Relaxed structures: AuIn2 with Sn on 6 of 14 In sites

The cell and atoms relaxed within their starting symmetry. The learned potential PET-MAD chose the sites of any additives.

The crystal (Au7In8Sn6), relaxed in r2SCAN:
{"group": "R3", "cell": {"a": 12.408, "c": 11.468}, "sites": [["Au", "3a", 0, 0, 0.5718], ["Au", "9b", 0.0489, 0.8092, 0.237], ["Au", "9b", 0.1417, 0.4282, 0.5724], ["In", "3a", 0, 0, 0.3209], ["In", "3a", 0, 0, 0.8227], ["In", "9b", 0.0481, 0.812, 0.4861], ["In", "9b", 0.1449, 0.4306, 0.8231], ["Sn", "9b", 0.0466, 0.8083, 0.9874], ["Sn", "9b", 0.1427, 0.4289, 0.3224]]}
